Relaxed structures from a DFT study of an adlayer of C6H6 on Si-terminated tetragonal WSi2(112)

They can include metastable forms and reference structures, such as a clean host or a free molecule. Learned potentials proposed many of the starting structures, and made any amorphous part.

A slab (C6H6Si80W32), relaxed in rev-vdW-DF2 with the first 64 atoms held:
124
Lattice="12.8777 0 0 -0.055 12.8776 0 0 0 27.5" pbc="T T F"
Si 3.079 3.092 6
Si 9.518 3.092 6
Si 6.285 6.311 6
Si 12.723 6.311 6
Si 3.051 9.531 6
Si 9.49 9.531 6
Si 6.257 12.75 6
Si 12.696 12.75 6
Si 5.51 2.3 6.67
Si 11.949 2.3 6.67
Si 2.277 5.519 6.67
Si 8.715 5.519 6.67
Si 5.482 8.739 6.67
Si 11.921 8.739 6.67
Si 2.249 11.958 6.67
Si 8.688 11.958 6.67
W 1.479 1.485 7.322
W 7.918 1.485 7.322
W 4.685 4.705 7.322
W 11.123 4.705 7.322
W 1.451 7.924 7.322
W 7.89 7.924 7.322
W 4.657 11.144 7.322
W 11.096 11.144 7.322
Si 3.887 0.671 7.973
Si 10.326 0.671 7.973
Si 0.654 3.89 7.973
Si 7.093 3.89 7.973
Si 3.86 7.109 7.973
Si 10.299 7.109 7.973
Si 0.626 10.329 7.973
Si 7.065 10.329 7.973
Si 3.085 3.098 8.643
Si 9.524 3.098 8.643
Si 6.29 6.317 8.643
Si 12.729 6.317 8.643
Si 3.057 9.537 8.643
Si 9.496 9.537 8.643
Si 6.263 12.756 8.643
Si 12.702 12.756 8.643
W 5.493 2.283 9.294
W 11.932 2.283 9.294
W 2.26 5.503 9.294
W 8.699 5.503 9.294
W 5.465 8.722 9.294
W 11.904 8.722 9.294
W 2.232 11.941 9.294
W 8.671 11.941 9.294
Si 1.462 1.469 9.946
Si 7.901 1.469 9.946
Si 4.668 4.688 9.946
Si 11.107 4.688 9.946
Si 1.435 7.907 9.946
Si 7.874 7.907 9.946
Si 4.64 11.127 9.946
Si 11.079 11.127 9.946
Si 3.893 0.676 10.616
Si 10.332 0.676 10.616
Si 0.66 3.896 10.616
Si 7.099 3.896 10.616
Si 3.866 7.115 10.616
Si 10.304 7.115 10.616
Si 0.632 10.335 10.616
Si 7.071 10.335 10.616
W 6.254 12.748 11.25
W 3.079 3.091 11.275
W 9.52 3.095 11.253
W 6.279 6.315 11.26
W 12.724 6.312 11.262
W 3.05 9.53 11.266
W 9.489 9.532 11.275
W 12.698 12.746 11.262
Si 5.499 2.306 11.874
Si 11.946 2.297 11.877
Si 2.275 5.52 11.875
Si 8.712 5.521 11.877
Si 5.488 8.73 11.875
Si 11.925 8.731 11.875
Si 8.689 11.95 11.879
Si 2.244 11.955 11.873
Si 4.615 11.113 12.734
Si 1.45 1.472 12.766
Si 7.886 1.46 12.756
Si 4.67 4.674 12.803
Si 11.101 4.687 12.761
Si 1.422 7.899 12.794
Si 7.866 7.9 12.778
Si 11.06 11.134 12.781
W 3.922 0.695 13.175
W 10.346 0.703 13.172
W 0.684 3.915 13.18
W 7.123 3.91 13.166
W 3.894 7.138 13.183
W 10.327 7.138 13.181
W 0.657 10.363 13.186
W 7.092 10.366 13.181
Si 6.187 12.694 13.839
Si 3.101 3.063 13.9
Si 9.48 3.075 13.874
Si 6.268 6.3 13.875
Si 12.711 6.314 13.88
Si 3.021 9.529 13.884
Si 9.439 9.555 13.899
Si 12.656 12.751 13.877
Si 11.921 2.405 14.37
Si 2.34 5.541 14.37
Si 8.739 5.564 14.37
Si 5.447 8.888 14.37
Si 11.838 8.919 14.367
Si 2.229 12.096 14.369
Si 5.731 2.219 14.505
Si 8.546 12.266 14.518
C 6.075 1.798 16.442
C 8.121 12.611 16.455
C 5.776 0.362 16.666
C 8.471 1.175 16.694
C 7.509 2.12 16.69
C 6.689 12.289 16.674
H 4.731 0.07 16.8
H 6.415 11.24 16.815
H 9.512 1.458 16.871
H 7.771 3.167 16.862
H 5.39 2.464 16.995
H 8.797 11.943 17.015

A slab (C6H6Si80W32), relaxed in rev-vdW-DF2 with the first 64 atoms held:
124
Lattice="12.8777 0 0 -0.055 12.8776 0 0 0 27.5" pbc="T T F"
Si 3.079 3.092 6
Si 9.518 3.092 6
Si 6.285 6.311 6
Si 12.723 6.311 6
Si 3.051 9.531 6
Si 9.49 9.531 6
Si 6.257 12.75 6
Si 12.696 12.75 6
Si 5.51 2.3 6.67
Si 11.949 2.3 6.67
Si 2.277 5.519 6.67
Si 8.715 5.519 6.67
Si 5.482 8.739 6.67
Si 11.921 8.739 6.67
Si 2.249 11.958 6.67
Si 8.688 11.958 6.67
W 1.479 1.485 7.322
W 7.918 1.485 7.322
W 4.685 4.705 7.322
W 11.123 4.705 7.322
W 1.451 7.924 7.322
W 7.89 7.924 7.322
W 4.657 11.144 7.322
W 11.096 11.144 7.322
Si 3.887 0.671 7.973
Si 10.326 0.671 7.973
Si 0.654 3.89 7.973
Si 7.093 3.89 7.973
Si 3.86 7.109 7.973
Si 10.299 7.109 7.973
Si 0.626 10.329 7.973
Si 7.065 10.329 7.973
Si 3.085 3.098 8.643
Si 9.524 3.098 8.643
Si 6.29 6.317 8.643
Si 12.729 6.317 8.643
Si 3.057 9.537 8.643
Si 9.496 9.537 8.643
Si 6.263 12.756 8.643
Si 12.702 12.756 8.643
W 5.493 2.283 9.294
W 11.932 2.283 9.294
W 2.26 5.503 9.294
W 8.699 5.503 9.294
W 5.465 8.722 9.294
W 11.904 8.722 9.294
W 2.232 11.941 9.294
W 8.671 11.941 9.294
Si 1.462 1.469 9.946
Si 7.901 1.469 9.946
Si 4.668 4.688 9.946
Si 11.107 4.688 9.946
Si 1.435 7.907 9.946
Si 7.874 7.907 9.946
Si 4.64 11.127 9.946
Si 11.079 11.127 9.946
Si 3.893 0.676 10.616
Si 10.332 0.676 10.616
Si 0.66 3.896 10.616
Si 7.099 3.896 10.616
Si 3.866 7.115 10.616
Si 10.304 7.115 10.616
Si 0.632 10.335 10.616
Si 7.071 10.335 10.616
W 3.077 3.091 11.266
W 9.515 3.09 11.266
W 6.282 6.309 11.267
W 12.722 6.308 11.269
W 3.051 9.527 11.265
W 9.486 9.53 11.271
W 6.254 12.749 11.266
W 12.691 12.75 11.266
Si 5.509 2.294 11.882
Si 11.947 2.295 11.883
Si 2.276 5.514 11.883
Si 8.715 5.511 11.878
Si 5.48 8.734 11.882
Si 11.927 8.728 11.85
Si 2.251 11.956 11.875
Si 8.684 11.955 11.885
Si 1.446 1.47 12.762
Si 7.886 1.472 12.762
Si 4.653 4.691 12.759
Si 11.091 4.686 12.763
Si 1.422 7.906 12.769
Si 7.855 7.907 12.756
Si 4.625 11.127 12.761
Si 11.063 11.14 12.752
W 3.921 0.701 13.182
W 10.361 0.7 13.184
W 0.689 3.919 13.181
W 7.128 3.921 13.183
W 3.894 7.14 13.184
W 10.334 7.138 13.18
W 0.661 10.361 13.174
W 7.098 10.36 13.182
Si 3.039 3.102 13.881
Si 9.48 3.1 13.883
Si 6.244 6.321 13.885
Si 12.681 6.317 13.885
Si 3.008 9.539 13.882
Si 9.438 9.535 13.881
Si 6.217 12.761 13.881
Si 12.657 12.755 13.884
Si 11.815 8.973 14.328
Si 5.418 2.512 14.389
Si 11.869 2.495 14.393
Si 2.191 5.718 14.395
Si 8.629 5.728 14.379
Si 5.398 8.94 14.394
Si 2.17 12.149 14.374
Si 8.592 12.17 14.396
H 11.068 7.793 16.998
C 11.756 8.638 17.077
C 11.251 9.95 17.127
H 10.175 10.122 17.055
H 0.646 7.39 17.177
C 0.257 8.411 17.203
C 1.127 9.49 17.335
C 12.127 11.027 17.261
H 11.738 12.047 17.284
H 2.202 9.319 17.415
C 0.624 10.795 17.357
H 1.31 11.639 17.46

A slab (C6H6Si80W32), relaxed in rev-vdW-DF2 with the first 64 atoms held:
124
Lattice="12.8777 0 0 -0.055 12.8776 0 0 0 27.5" pbc="T T F"
Si 3.079 3.092 6
Si 9.518 3.092 6
Si 6.285 6.311 6
Si 12.723 6.311 6
Si 3.051 9.531 6
Si 9.49 9.531 6
Si 6.257 12.75 6
Si 12.696 12.75 6
Si 5.51 2.3 6.67
Si 11.949 2.3 6.67
Si 2.277 5.519 6.67
Si 8.715 5.519 6.67
Si 5.482 8.739 6.67
Si 11.921 8.739 6.67
Si 2.249 11.958 6.67
Si 8.688 11.958 6.67
W 1.479 1.485 7.322
W 7.918 1.485 7.322
W 4.685 4.705 7.322
W 11.123 4.705 7.322
W 1.451 7.924 7.322
W 7.89 7.924 7.322
W 4.657 11.144 7.322
W 11.096 11.144 7.322
Si 3.887 0.671 7.973
Si 10.326 0.671 7.973
Si 0.654 3.89 7.973
Si 7.093 3.89 7.973
Si 3.86 7.109 7.973
Si 10.299 7.109 7.973
Si 0.626 10.329 7.973
Si 7.065 10.329 7.973
Si 3.085 3.098 8.643
Si 9.524 3.098 8.643
Si 6.29 6.317 8.643
Si 12.729 6.317 8.643
Si 3.057 9.537 8.643
Si 9.496 9.537 8.643
Si 6.263 12.756 8.643
Si 12.702 12.756 8.643
W 5.493 2.283 9.294
W 11.932 2.283 9.294
W 2.26 5.503 9.294
W 8.699 5.503 9.294
W 5.465 8.722 9.294
W 11.904 8.722 9.294
W 2.232 11.941 9.294
W 8.671 11.941 9.294
Si 1.462 1.469 9.946
Si 7.901 1.469 9.946
Si 4.668 4.688 9.946
Si 11.107 4.688 9.946
Si 1.435 7.907 9.946
Si 7.874 7.907 9.946
Si 4.64 11.127 9.946
Si 11.079 11.127 9.946
Si 3.893 0.676 10.616
Si 10.332 0.676 10.616
Si 0.66 3.896 10.616
Si 7.099 3.896 10.616
Si 3.866 7.115 10.616
Si 10.304 7.115 10.616
Si 0.632 10.335 10.616
Si 7.071 10.335 10.616
W 3.08 3.091 11.269
W 9.514 3.087 11.275
W 6.281 6.311 11.281
W 12.741 6.303 11.259
W 3.051 9.528 11.265
W 9.483 9.55 11.254
W 6.254 12.749 11.268
W 12.693 12.753 11.26
Si 5.515 2.295 11.882
Si 11.947 2.294 11.877
Si 2.275 5.51 11.877
Si 8.714 5.51 11.872
Si 5.483 8.731 11.88
Si 11.921 8.751 11.888
Si 2.239 11.95 11.886
Si 8.686 11.952 11.877
Si 1.446 1.466 12.766
Si 7.888 1.468 12.778
Si 4.658 4.689 12.762
Si 11.083 4.695 12.771
Si 1.422 7.912 12.751
Si 7.87 7.904 12.77
Si 4.626 11.128 12.759
Si 11.073 11.12 12.778
W 10.325 7.136 13.069
W 3.917 0.698 13.189
W 10.357 0.697 13.184
W 0.683 3.924 13.19
W 7.129 3.923 13.199
W 3.891 7.138 13.192
W 0.64 10.343 13.203
W 7.1 10.353 13.183
Si 3.042 3.098 13.882
Si 9.472 3.117 13.901
Si 6.269 6.303 13.898
Si 12.633 6.322 13.878
Si 3 9.533 13.881
Si 9.471 9.472 13.876
Si 12.655 12.745 13.875
Si 6.229 12.757 13.881
Si 5.44 2.495 14.378
Si 11.868 2.479 14.375
Si 2.198 5.692 14.369
Si 5.4 8.929 14.379
Si 2.182 12.101 14.382
Si 8.646 12.085 14.372
Si 8.688 5.831 14.489
Si 11.832 8.752 14.541
C 9.133 6.233 16.425
C 11.303 8.264 16.465
C 8.873 7.684 16.622
C 9.864 8.61 16.64
C 10.558 5.884 16.669
C 11.545 6.811 16.688
H 10.804 4.832 16.837
H 7.836 8.005 16.756
H 9.612 9.655 16.84
H 12.569 6.496 16.911
H 8.437 5.6 17
H 11.957 8.893 17.089

A slab (C6H6Si80W32), relaxed in rev-vdW-DF2 with the first 64 atoms held:
124
Lattice="12.8777 0 0 -0.055 12.8776 0 0 0 27.5" pbc="T T F"
Si 3.079 3.092 6
Si 9.518 3.092 6
Si 6.285 6.311 6
Si 12.723 6.311 6
Si 3.051 9.531 6
Si 9.49 9.531 6
Si 6.257 12.75 6
Si 12.696 12.75 6
Si 5.51 2.3 6.67
Si 11.949 2.3 6.67
Si 2.277 5.519 6.67
Si 8.715 5.519 6.67
Si 5.482 8.739 6.67
Si 11.921 8.739 6.67
Si 2.249 11.958 6.67
Si 8.688 11.958 6.67
W 1.479 1.485 7.322
W 7.918 1.485 7.322
W 4.685 4.705 7.322
W 11.123 4.705 7.322
W 1.451 7.924 7.322
W 7.89 7.924 7.322
W 4.657 11.144 7.322
W 11.096 11.144 7.322
Si 3.887 0.671 7.973
Si 10.326 0.671 7.973
Si 0.654 3.89 7.973
Si 7.093 3.89 7.973
Si 3.86 7.109 7.973
Si 10.299 7.109 7.973
Si 0.626 10.329 7.973
Si 7.065 10.329 7.973
Si 3.085 3.098 8.643
Si 9.524 3.098 8.643
Si 6.29 6.317 8.643
Si 12.729 6.317 8.643
Si 3.057 9.537 8.643
Si 9.496 9.537 8.643
Si 6.263 12.756 8.643
Si 12.702 12.756 8.643
W 5.493 2.283 9.294
W 11.932 2.283 9.294
W 2.26 5.503 9.294
W 8.699 5.503 9.294
W 5.465 8.722 9.294
W 11.904 8.722 9.294
W 2.232 11.941 9.294
W 8.671 11.941 9.294
Si 1.462 1.469 9.946
Si 7.901 1.469 9.946
Si 4.668 4.688 9.946
Si 11.107 4.688 9.946
Si 1.435 7.907 9.946
Si 7.874 7.907 9.946
Si 4.64 11.127 9.946
Si 11.079 11.127 9.946
Si 3.893 0.676 10.616
Si 10.332 0.676 10.616
Si 0.66 3.896 10.616
Si 7.099 3.896 10.616
Si 3.866 7.115 10.616
Si 10.304 7.115 10.616
Si 0.632 10.335 10.616
Si 7.071 10.335 10.616
W 3.076 3.09 11.266
W 9.516 3.091 11.266
W 6.283 6.308 11.268
W 12.721 6.309 11.267
W 3.047 9.53 11.271
W 9.49 9.527 11.265
W 6.252 12.75 11.266
W 12.693 12.749 11.266
Si 5.508 2.295 11.883
Si 11.948 2.294 11.882
Si 2.276 5.511 11.878
Si 8.714 5.514 11.884
Si 5.488 8.728 11.851
Si 11.919 8.734 11.882
Si 2.245 11.955 11.885
Si 8.69 11.956 11.876
Si 1.448 1.472 12.763
Si 7.885 1.47 12.763
Si 4.652 4.686 12.763
Si 11.093 4.691 12.759
Si 1.416 7.907 12.756
Si 7.861 7.906 12.769
Si 4.625 11.14 12.751
Si 11.064 11.127 12.762
W 3.922 0.7 13.184
W 10.361 0.701 13.182
W 0.689 3.921 13.183
W 7.128 3.919 13.181
W 3.895 7.139 13.18
W 10.332 7.14 13.184
W 0.659 10.359 13.182
W 7.1 10.361 13.174
Si 3.042 3.099 13.883
Si 9.478 3.102 13.881
Si 6.243 6.317 13.885
Si 12.684 6.32 13.884
Si 3 9.536 13.881
Si 9.448 9.538 13.882
Si 6.219 12.754 13.884
Si 12.656 12.761 13.881
Si 5.376 8.973 14.327
Si 5.432 2.493 14.393
Si 11.858 2.51 14.389
Si 2.192 5.726 14.379
Si 8.629 5.719 14.395
Si 11.838 8.937 14.394
Si 8.611 12.148 14.376
Si 2.157 12.166 14.397
H 5.151 7.449 17.072
C 5.607 8.439 17.135
H 3.707 9.478 17.071
C 4.792 9.584 17.137
C 5.369 10.853 17.242
H 4.735 11.742 17.231
H 7.63 7.679 17.251
C 6.997 8.568 17.254
C 6.754 10.975 17.343
C 7.567 9.836 17.351
H 8.65 9.942 17.431
H 7.208 11.966 17.419

A slab (C6H6Si80W32), relaxed in rev-vdW-DF2 with the first 64 atoms held:
124
Lattice="12.8777 0 0 -0.055 12.8776 0 0 0 27.5" pbc="T T F"
Si 3.079 3.092 6
Si 9.518 3.092 6
Si 6.285 6.311 6
Si 12.723 6.311 6
Si 3.051 9.531 6
Si 9.49 9.531 6
Si 6.257 12.75 6
Si 12.696 12.75 6
Si 5.51 2.3 6.67
Si 11.949 2.3 6.67
Si 2.277 5.519 6.67
Si 8.715 5.519 6.67
Si 5.482 8.739 6.67
Si 11.921 8.739 6.67
Si 2.249 11.958 6.67
Si 8.688 11.958 6.67
W 1.479 1.485 7.322
W 7.918 1.485 7.322
W 4.685 4.705 7.322
W 11.123 4.705 7.322
W 1.451 7.924 7.322
W 7.89 7.924 7.322
W 4.657 11.144 7.322
W 11.096 11.144 7.322
Si 3.887 0.671 7.973
Si 10.326 0.671 7.973
Si 0.654 3.89 7.973
Si 7.093 3.89 7.973
Si 3.86 7.109 7.973
Si 10.299 7.109 7.973
Si 0.626 10.329 7.973
Si 7.065 10.329 7.973
Si 3.085 3.098 8.643
Si 9.524 3.098 8.643
Si 6.29 6.317 8.643
Si 12.729 6.317 8.643
Si 3.057 9.537 8.643
Si 9.496 9.537 8.643
Si 6.263 12.756 8.643
Si 12.702 12.756 8.643
W 5.493 2.283 9.294
W 11.932 2.283 9.294
W 2.26 5.503 9.294
W 8.699 5.503 9.294
W 5.465 8.722 9.294
W 11.904 8.722 9.294
W 2.232 11.941 9.294
W 8.671 11.941 9.294
Si 1.462 1.469 9.946
Si 7.901 1.469 9.946
Si 4.668 4.688 9.946
Si 11.107 4.688 9.946
Si 1.435 7.907 9.946
Si 7.874 7.907 9.946
Si 4.64 11.127 9.946
Si 11.079 11.127 9.946
Si 3.893 0.676 10.616
Si 10.332 0.676 10.616
Si 0.66 3.896 10.616
Si 7.099 3.896 10.616
Si 3.866 7.115 10.616
Si 10.304 7.115 10.616
Si 0.632 10.335 10.616
Si 7.071 10.335 10.616
W 3.078 3.089 11.265
W 9.516 3.09 11.267
W 6.282 6.309 11.266
W 12.723 6.309 11.272
W 3.049 9.527 11.267
W 9.488 9.53 11.271
W 6.256 12.748 11.266
W 12.692 12.749 11.265
Si 5.504 2.298 11.881
Si 11.943 2.299 11.882
Si 2.272 5.516 11.879
Si 8.709 5.518 11.882
Si 5.476 8.738 11.882
Si 11.91 8.745 11.855
Si 2.247 11.96 11.879
Si 8.681 11.959 11.882
Si 1.449 7.891 12.75
Si 1.461 1.453 12.762
Si 7.905 1.455 12.76
Si 4.673 4.671 12.758
Si 11.104 4.671 12.762
Si 7.872 7.892 12.761
Si 4.64 11.11 12.768
Si 11.081 11.116 12.763
W 3.917 0.704 13.182
W 10.357 0.706 13.184
W 0.686 3.925 13.182
W 7.123 3.925 13.182
W 3.89 7.144 13.183
W 10.325 7.142 13.171
W 0.659 10.367 13.176
W 7.095 10.363 13.182
Si 3.091 3.047 13.881
Si 9.525 3.058 13.885
Si 6.292 6.275 13.883
Si 12.727 6.255 13.891
Si 3.057 9.495 13.886
Si 9.499 9.486 13.89
Si 6.267 12.71 13.881
Si 12.703 12.713 13.881
Si 12.169 8.62 14.325
Si 5.721 2.209 14.389
Si 12.142 2.226 14.393
Si 2.497 5.418 14.381
Si 8.9 5.454 14.39
Si 5.674 8.665 14.39
Si 2.433 11.886 14.386
Si 8.894 11.868 14.389
H 11.922 9.659 17.237
C 11.188 7.624 17.304
H 10.137 7.918 17.26
C 0.663 8.223 17.324
C 12.19 8.601 17.268
H 1.443 8.987 17.293
H 0.27 4.841 17.445
H 10.754 5.51 17.367
C 0.001 5.899 17.41
C 11.535 6.273 17.366
H 2.055 6.58 17.434
C 1.005 6.875 17.398

A slab (C12H12Si80W32), relaxed in rev-vdW-DF2 with the first 64 atoms held:
136
Lattice="12.8777 0 0 -0.055 12.8776 0 0 0 27.5" pbc="T T F"
Si 3.079 3.092 6
Si 9.518 3.092 6
Si 6.285 6.311 6
Si 12.723 6.311 6
Si 3.051 9.531 6
Si 9.49 9.531 6
Si 6.257 12.75 6
Si 12.696 12.75 6
Si 5.51 2.3 6.67
Si 11.949 2.3 6.67
Si 2.277 5.519 6.67
Si 8.715 5.519 6.67
Si 5.482 8.739 6.67
Si 11.921 8.739 6.67
Si 2.249 11.958 6.67
Si 8.688 11.958 6.67
W 1.479 1.485 7.322
W 7.918 1.485 7.322
W 4.685 4.705 7.322
W 11.123 4.705 7.322
W 1.451 7.924 7.322
W 7.89 7.924 7.322
W 4.657 11.144 7.322
W 11.096 11.144 7.322
Si 3.887 0.671 7.973
Si 10.326 0.671 7.973
Si 0.654 3.89 7.973
Si 7.093 3.89 7.973
Si 3.86 7.109 7.973
Si 10.299 7.109 7.973
Si 0.626 10.329 7.973
Si 7.065 10.329 7.973
Si 3.085 3.098 8.643
Si 9.524 3.098 8.643
Si 6.29 6.317 8.643
Si 12.729 6.317 8.643
Si 3.057 9.537 8.643
Si 9.496 9.537 8.643
Si 6.263 12.756 8.643
Si 12.702 12.756 8.643
W 5.493 2.283 9.294
W 11.932 2.283 9.294
W 2.26 5.503 9.294
W 8.699 5.503 9.294
W 5.465 8.722 9.294
W 11.904 8.722 9.294
W 2.232 11.941 9.294
W 8.671 11.941 9.294
Si 1.462 1.469 9.946
Si 7.901 1.469 9.946
Si 4.668 4.688 9.946
Si 11.107 4.688 9.946
Si 1.435 7.907 9.946
Si 7.874 7.907 9.946
Si 4.64 11.127 9.946
Si 11.079 11.127 9.946
Si 3.893 0.676 10.616
Si 10.332 0.676 10.616
Si 0.66 3.896 10.616
Si 7.099 3.896 10.616
Si 3.866 7.115 10.616
Si 10.304 7.115 10.616
Si 0.632 10.335 10.616
Si 7.071 10.335 10.616
W 6.259 12.744 11.246
W 12.697 12.744 11.246
W 3.085 3.101 11.264
W 9.524 3.101 11.264
W 6.283 6.316 11.258
W 12.722 6.316 11.258
W 3.05 9.529 11.275
W 9.489 9.529 11.275
Si 5.5 2.303 11.881
Si 11.939 2.303 11.881
Si 2.272 5.528 11.874
Si 8.71 5.528 11.875
Si 5.496 8.727 11.876
Si 11.935 8.727 11.876
Si 2.245 11.952 11.884
Si 8.684 11.952 11.884
Si 4.607 11.127 12.729
Si 11.046 11.127 12.729
Si 1.445 1.462 12.756
Si 7.884 1.462 12.756
Si 4.678 4.676 12.786
Si 11.117 4.676 12.786
Si 1.426 7.898 12.801
Si 7.865 7.897 12.801
W 3.911 0.693 13.145
W 10.349 0.693 13.145
W 0.687 3.903 13.168
W 7.126 3.903 13.168
W 3.893 7.138 13.184
W 10.333 7.138 13.184
W 0.652 10.371 13.187
W 7.091 10.371 13.187
Si 6.168 12.689 13.848
Si 12.606 12.689 13.848
Si 3.086 3.027 13.895
Si 9.524 3.028 13.895
Si 6.27 6.292 13.876
Si 12.709 6.292 13.876
Si 2.985 9.553 13.902
Si 9.425 9.552 13.901
Si 2.389 5.467 14.347
Si 8.828 5.467 14.347
Si 5.359 8.983 14.354
Si 11.799 8.982 14.354
Si 5.711 2.205 14.497
Si 12.15 2.206 14.497
Si 2.119 12.292 14.52
Si 8.558 12.292 14.52
C 6.054 1.789 16.446
C 12.493 1.79 16.446
C 1.694 12.635 16.464
C 8.133 12.635 16.464
C 5.783 0.348 16.675
C 12.221 0.349 16.675
C 2.019 1.205 16.702
C 8.457 1.205 16.702
C 1.042 2.134 16.697
C 7.48 2.134 16.697
C 0.271 12.291 16.691
C 6.71 12.291 16.692
H 4.746 0.031 16.809
H 11.185 0.032 16.809
H 0.014 11.239 16.835
H 6.453 11.239 16.835
H 3.051 1.513 16.88
H 9.49 1.513 16.88
H 1.288 3.186 16.864
H 7.727 3.185 16.864
H 5.361 2.448 16.996
H 11.8 2.448 16.996
H 2.381 11.976 17.021
H 8.82 11.976 17.021

A slab (C12H12Si80W32), relaxed in rev-vdW-DF2 with the first 64 atoms held:
136
Lattice="12.8777 0 0 -0.055 12.8776 0 0 0 27.5" pbc="T T F"
Si 3.079 3.092 6
Si 9.518 3.092 6
Si 6.285 6.311 6
Si 12.723 6.311 6
Si 3.051 9.531 6
Si 9.49 9.531 6
Si 6.257 12.75 6
Si 12.696 12.75 6
Si 5.51 2.3 6.67
Si 11.949 2.3 6.67
Si 2.277 5.519 6.67
Si 8.715 5.519 6.67
Si 5.482 8.739 6.67
Si 11.921 8.739 6.67
Si 2.249 11.958 6.67
Si 8.688 11.958 6.67
W 1.479 1.485 7.322
W 7.918 1.485 7.322
W 4.685 4.705 7.322
W 11.123 4.705 7.322
W 1.451 7.924 7.322
W 7.89 7.924 7.322
W 4.657 11.144 7.322
W 11.096 11.144 7.322
Si 3.887 0.671 7.973
Si 10.326 0.671 7.973
Si 0.654 3.89 7.973
Si 7.093 3.89 7.973
Si 3.86 7.109 7.973
Si 10.299 7.109 7.973
Si 0.626 10.329 7.973
Si 7.065 10.329 7.973
Si 3.085 3.098 8.643
Si 9.524 3.098 8.643
Si 6.29 6.317 8.643
Si 12.729 6.317 8.643
Si 3.057 9.537 8.643
Si 9.496 9.537 8.643
Si 6.263 12.756 8.643
Si 12.702 12.756 8.643
W 5.493 2.283 9.294
W 11.932 2.283 9.294
W 2.26 5.503 9.294
W 8.699 5.503 9.294
W 5.465 8.722 9.294
W 11.904 8.722 9.294
W 2.232 11.941 9.294
W 8.671 11.941 9.294
Si 1.462 1.469 9.946
Si 7.901 1.469 9.946
Si 4.668 4.688 9.946
Si 11.107 4.688 9.946
Si 1.435 7.907 9.946
Si 7.874 7.907 9.946
Si 4.64 11.127 9.946
Si 11.079 11.127 9.946
Si 3.893 0.676 10.616
Si 10.332 0.676 10.616
Si 0.66 3.896 10.616
Si 7.099 3.896 10.616
Si 3.866 7.115 10.616
Si 10.304 7.115 10.616
Si 0.632 10.335 10.616
Si 7.071 10.335 10.616
W 3.079 3.092 11.247
W 9.49 9.531 11.247
W 9.521 3.096 11.256
W 6.288 6.315 11.252
W 12.726 6.314 11.281
W 3.055 9.534 11.256
W 6.259 12.752 11.281
W 12.7 12.754 11.252
Si 5.521 2.287 11.881
Si 11.942 2.303 11.879
Si 2.264 5.53 11.881
Si 8.719 5.512 11.879
Si 5.475 8.742 11.879
Si 11.932 8.726 11.881
Si 2.252 11.951 11.879
Si 8.675 11.969 11.881
Si 1.445 1.452 12.722
Si 7.857 7.891 12.722
Si 4.652 4.672 12.762
Si 11.106 4.687 12.773
Si 4.639 11.126 12.773
Si 11.063 11.111 12.763
Si 7.89 1.457 12.854
Si 1.423 7.896 12.854
W 3.911 0.703 13.176
W 10.358 0.691 13.167
W 0.687 3.914 13.176
W 7.113 3.922 13.166
W 3.891 7.13 13.167
W 10.323 7.142 13.176
W 0.646 10.361 13.166
W 7.098 10.352 13.176
Si 3.015 3.028 13.838
Si 9.427 9.467 13.838
Si 9.495 3.072 13.867
Si 6.249 6.278 13.876
Si 12.716 6.303 13.916
Si 3.029 9.51 13.867
Si 6.25 12.742 13.916
Si 12.66 12.716 13.877
Si 12.029 2.3 14.362
Si 8.705 5.611 14.362
Si 5.563 8.739 14.362
Si 2.239 12.049 14.362
Si 5.404 2.539 14.509
Si 2.517 5.413 14.51
Si 11.816 8.977 14.509
Si 8.928 11.853 14.509
C 4.976 2.906 16.445
C 2.886 4.987 16.445
C 11.387 9.345 16.445
C 9.298 11.426 16.445
C 3.542 2.595 16.667
C 2.58 3.552 16.667
C 5.28 4.346 16.68
C 4.325 5.298 16.68
C 9.954 9.034 16.666
C 8.992 9.991 16.667
C 11.693 10.785 16.679
C 10.737 11.737 16.679
H 3.26 1.547 16.798
H 1.534 3.266 16.799
H 6.324 4.623 16.846
H 4.597 6.343 16.846
H 9.672 7.986 16.798
H 7.946 9.705 16.799
H 12.737 11.062 16.844
H 11.01 12.782 16.845
H 5.646 2.235 17.008
H 2.211 5.654 17.008
H 12.057 8.673 17.007
H 8.624 12.094 17.008
